Relaxed structures: P63mc AlN(10-10) on Pnma CaH2(001)

4 cells of AlN(10-10) on 3 of CaH2(001), with [1-21-3] along [100]; the film is strained by +4.1% and −2.6% in the plane and −0.1% along its normal. The learned potential PET-MAD placed the film on the substrate, for up to three pairs of terminations. DFT then relaxed up to 6 Å on each side of the interface, with the rest of the substrate held and the rest of the film rigid, and the same atoms of each slab alone.

The interface (56 Al, 36 Ca, 72 H and 56 N atoms), relaxed in r2SCAN+rVV10:
220
Lattice="0 5.8846 0 -10.6285 0 0 0 0 51.2" pbc="T T F"
H -7.974 3.159 6.822
H -4.431 3.159 6.822
H -0.889 3.159 6.822
H -9.746 0.756 7.28
H -6.203 0.756 7.28
H -2.66 0.756 7.28
Ca -9.742 4.405 7.309
Ca -6.199 4.405 7.309
Ca -2.656 4.405 7.309
H -7.971 5.096 8.441
H -4.429 5.096 8.441
H -0.886 5.096 8.441
Ca -7.973 1.442 8.549
Ca -4.43 1.442 8.549
Ca -0.887 1.442 8.549
H -9.745 3.072 9.148
H -6.203 3.072 9.148
H -2.66 3.072 9.148
H -9.742 0.136 10.06
H -6.199 0.136 10.06
H -2.656 0.136 10.06
Ca -7.972 4.358 10.516
Ca -4.429 4.358 10.516
Ca -0.886 4.358 10.516
H -7.971 2.085 10.757
H -4.428 2.085 10.757
H -0.886 2.085 10.757
H -9.743 3.787 11.711
H -6.2 3.787 11.711
H -2.657 3.787 11.711
Ca -9.743 1.533 11.983
Ca -6.2 1.533 11.983
Ca -2.657 1.533 11.983
H -7.971 5.726 12.413
H -4.428 5.726 12.413
H -0.886 5.726 12.413
H -7.971 2.784 13.417
H -4.428 2.784 13.417
H -0.886 2.784 13.417
Ca -9.743 4.475 13.847
Ca -6.2 4.475 13.847
Ca -2.657 4.475 13.847
H -9.743 0.845 14.119
H -6.2 0.845 14.119
H -2.657 0.845 14.119
H -7.971 5.04 15.093
H -4.428 5.04 15.093
H -0.886 5.04 15.093
Ca -7.971 1.41 15.365
Ca -4.428 1.41 15.365
Ca -0.886 1.41 15.365
H -9.743 3.101 15.794
H -6.2 3.101 15.794
H -2.657 3.101 15.794
H -9.743 0.158 16.799
H -6.2 0.158 16.799
H -2.657 0.158 16.799
Ca -7.971 4.352 17.228
Ca -4.428 4.352 17.228
Ca -0.886 4.352 17.228
H -7.971 2.097 17.5
H -4.428 2.097 17.5
H -0.886 2.097 17.5
H -9.743 3.787 18.475
H -6.2 3.787 18.475
H -2.657 3.787 18.475
Ca -9.743 1.533 18.747
Ca -6.2 1.533 18.747
Ca -2.657 1.533 18.747
H -7.971 5.726 19.176
H -4.428 5.726 19.176
H -0.886 5.726 19.176
H -7.971 2.784 20.18
H -4.428 2.784 20.18
H -0.886 2.784 20.18
Ca -9.743 4.475 20.61
Ca -6.2 4.475 20.61
Ca -2.657 4.475 20.61
H -6.195 0.833 20.916
H -2.654 0.848 20.871
H -9.734 0.864 20.873
H -7.992 5.037 21.818
H -4.437 5.006 21.848
H -0.866 5.048 21.8
Ca -0.887 1.446 22.109
Ca -4.396 1.305 22.17
Ca -7.972 1.419 22.156
H -6.171 3.092 22.538
H -2.697 3.157 22.536
H -9.754 3.105 22.567
H -2.452 0.187 23.401
H -9.758 0.329 23.479
H -6.413 5.83 23.604
Ca -4.467 4.086 23.868
Ca -8.082 4.38 23.906
Ca -0.935 4.484 23.926
H -4.349 2.017 24.248
H -1.121 2.283 24.244
H -7.849 2.242 24.278
H -4.363 5.837 24.82
H -9.831 4.063 24.937
Ca -9.903 2.027 25.388
Ca -2.712 1.185 25.496
Ca -6.016 0.838 25.682
H -2.744 4.274 25.815
H -5.485 2.976 25.926
H -0.453 5.863 25.867
H -8.175 0.971 26.157
N -4.021 0.404 27.473
N -1.396 1.804 27.48
N -9.312 3.152 27.512
Al -3.069 4.661 27.527
N -6.684 4.883 27.489
Al -0.448 0.206 27.596
Al -5.736 3.313 27.556
Al -8.337 1.611 27.707
Al -0.36 3.086 28.335
Al -8.342 4.538 28.287
Al -5.629 0.183 28.438
N -9.395 0.273 28.418
Al -3.027 1.682 28.404
N -6.619 1.851 28.368
N -4.042 3.334 28.38
N -1.399 4.73 28.384
N -8.012 4.029 30.145
Al -9.691 0.901 30.194
N -2.706 1.092 30.177
Al -7.003 2.407 30.185
N -0.053 2.551 30.161
Al -4.349 3.869 30.189
Al -1.705 5.321 30.181
N -5.348 5.506 30.202
Al -4.346 0.921 31.091
N -8.017 1.091 31.064
Al -1.688 2.385 31.076
N -5.353 2.563 31.08
Al -9.662 3.844 31.056
N -2.704 4.026 31.084
Al -7.019 5.32 31.067
N -0.057 5.487 31.088
Al -0.369 0.179 32.86
N -4.031 0.352 32.852
Al -8.34 1.65 32.86
N -1.374 1.823 32.852
Al -5.683 3.121 32.86
N -9.346 3.294 32.852
Al -3.026 4.592 32.86
N -6.689 4.765 32.852
Al -5.683 0.179 33.76
N -9.346 0.352 33.769
Al -3.026 1.65 33.76
N -6.689 1.823 33.769
Al -0.368 3.121 33.76
N -4.032 3.294 33.769
Al -8.34 4.592 33.76
N -1.375 4.765 33.769
Al -9.669 0.914 35.544
N -2.703 1.087 35.536
Al -7.012 2.385 35.544
N -0.046 2.559 35.536
Al -4.354 3.856 35.544
N -8.017 4.03 35.536
Al -1.697 5.328 35.544
N -5.36 5.501 35.536
Al -4.354 0.914 36.444
Al -1.697 2.385 36.444
Al -9.668 3.857 36.444
Al -7.011 5.328 36.444
N -8.018 1.087 36.453
N -5.361 2.559 36.453
N -2.703 4.03 36.453
N -0.046 5.501 36.453
Al -0.369 0.179 38.228
N -4.031 0.352 38.22
Al -8.34 1.65 38.228
N -1.374 1.823 38.22
Al -5.683 3.121 38.228
N -9.346 3.294 38.22
Al -3.026 4.592 38.228
N -6.689 4.765 38.22
Al -5.683 0.179 39.128
N -9.346 0.352 39.136
Al -3.026 1.65 39.128
N -6.689 1.823 39.136
Al -0.368 3.121 39.128
N -4.032 3.294 39.136
Al -8.34 4.592 39.128
N -1.375 4.765 39.136
Al -9.661 0.902 40.919
N -2.7 1.081 40.91
Al -7.004 2.373 40.919
N -0.043 2.552 40.91
Al -4.347 3.844 40.919
N -8.014 4.023 40.91
Al -1.69 5.315 40.919
N -5.357 5.494 40.91
Al -4.362 0.928 41.77
N -8.016 1.085 41.809
Al -1.705 2.399 41.77
N -5.359 2.557 41.809
Al -9.676 3.87 41.77
N -2.702 4.028 41.809
Al -7.019 5.341 41.77
N -0.045 5.499 41.809
N -4.02 0.318 43.614
N -1.363 1.789 43.614
N -9.335 3.261 43.614
N -6.678 4.732 43.614
Al -0.348 0.146 43.672
Al -8.32 1.617 43.672
Al -5.663 3.088 43.672
Al -3.006 4.559 43.672
Al -5.751 0.292 44.239
Al -3.094 1.763 44.239
Al -0.436 3.234 44.239
Al -8.408 4.705 44.239
N -9.326 0.312 44.428
N -6.669 1.783 44.428
N -4.012 3.254 44.428
N -1.355 4.725 44.428

The strained slab of P63mc AlN(10-10) alone (56 Al and 56 N atoms), relaxed in r2SCAN+rVV10:
112
Lattice="0 5.8846 0 -10.6285 0 0 0 0 30.24" pbc="T T F"
N -4.019 0.317 6.67
N -1.362 1.788 6.67
N -9.333 3.259 6.67
N -6.676 4.73 6.671
Al -0.445 0.298 6.868
Al -8.416 1.77 6.868
Al -5.759 3.241 6.868
Al -3.102 4.712 6.868
Al -5.667 0.149 7.43
Al -3.01 1.62 7.43
Al -0.353 3.091 7.43
Al -8.325 4.562 7.43
N -9.342 0.322 7.499
N -6.685 1.793 7.499
N -4.028 3.264 7.499
N -1.371 4.735 7.499
Al -9.682 0.928 9.334
N -2.709 1.089 9.298
Al -7.024 2.399 9.333
N -0.051 2.56 9.298
Al -4.367 3.87 9.333
N -8.022 4.031 9.298
Al -1.71 5.341 9.333
N -5.366 5.502 9.298
Al -4.353 0.904 10.187
N -8.023 1.085 10.203
Al -1.695 2.376 10.187
N -5.365 2.556 10.203
Al -9.666 3.847 10.187
N -2.708 4.027 10.203
Al -7.01 5.318 10.187
N -0.052 5.498 10.203
Al -0.374 0.181 11.985
N -4.037 0.354 11.977
Al -8.346 1.652 11.985
N -1.38 1.825 11.977
Al -5.689 3.123 11.985
N -9.351 3.296 11.977
Al -3.031 4.594 11.985
N -6.694 4.768 11.977
Al -5.688 0.181 12.885
N -9.352 0.354 12.893
Al -3.031 1.652 12.885
N -6.695 1.825 12.893
Al -0.374 3.123 12.885
N -4.037 3.296 12.893
Al -8.345 4.594 12.885
N -1.38 4.768 12.893
Al -9.674 0.916 14.669
N -2.708 1.09 14.661
Al -7.017 2.388 14.669
N -0.051 2.561 14.661
Al -4.36 3.859 14.669
N -8.023 4.032 14.661
Al -1.703 5.33 14.669
N -5.366 5.503 14.661
Al -4.36 0.916 15.569
N -8.023 1.09 15.577
Al -1.703 2.388 15.569
N -5.366 2.561 15.577
Al -9.674 3.859 15.569
N -2.709 4.032 15.577
Al -7.017 5.33 15.569
N -0.052 5.503 15.577
N -4.037 0.354 17.345
N -1.38 1.825 17.345
N -9.351 3.296 17.345
N -6.694 4.768 17.345
Al -0.374 0.181 17.353
Al -8.346 1.652 17.353
Al -5.689 3.123 17.353
Al -3.031 4.594 17.353
Al -5.688 0.181 18.253
N -9.352 0.354 18.261
Al -3.031 1.652 18.253
N -6.695 1.825 18.261
Al -0.374 3.123 18.253
N -4.037 3.296 18.261
Al -8.345 4.594 18.253
N -1.38 4.768 18.261
Al -9.666 0.904 20.043
N -2.705 1.083 20.034
Al -7.009 2.375 20.043
N -0.048 2.554 20.034
Al -4.352 3.846 20.043
N -8.02 4.025 20.034
Al -1.695 5.317 20.043
N -5.363 5.496 20.034
Al -4.368 0.93 20.894
N -8.021 1.088 20.933
Al -1.71 2.401 20.894
N -5.364 2.559 20.933
Al -9.682 3.872 20.894
N -2.707 4.03 20.933
Al -7.025 5.344 20.894
N -0.05 5.501 20.933
N -4.026 0.321 22.739
N -1.369 1.792 22.739
N -9.34 3.263 22.739
N -6.683 4.734 22.739
Al -0.354 0.148 22.797
Al -8.325 1.619 22.797
Al -5.668 3.09 22.797
Al -3.011 4.561 22.797
Al -5.756 0.294 23.364
Al -3.099 1.765 23.364
Al -0.442 3.236 23.364
Al -8.413 4.708 23.364
N -9.332 0.314 23.553
N -6.675 1.785 23.553
N -4.018 3.256 23.553
N -1.361 4.727 23.553
